Relaxed crystal structures

SrP3 (C2/m), relaxed in r2SCAN:
{"group": "C2/m", "cell": {"a": 11.394, "b": 7.54, "c": 4.57, "beta": 112.99}, "sites": [["Sr", "4i", 0.1771, 0, 0.3163], ["P", "4i", 0.4036, 0, 0.0087], ["P", "8j", 0.0886, 0.2616, 0.7142]]}

MgP2 (P21/c), relaxed in r2SCAN:
{"group": "P2_1/c", "cell": {"a": 9.365, "b": 7.631, "c": 7.927, "beta": 102.32}, "sites": [["Mg", "4e", 0.0745, 0.7473, 0.3908], ["Mg", "4e", 0.3897, 0.1004, 0.2238], ["P", "4e", 0.232, 0.0271, 0.4494], ["P", "4e", 0.3679, 0.4372, 0.2107], ["P", "4e", 0.0943, 0.2635, 0.4014], ["P", "4e", 0.2464, 0.4838, 0.4159]]}
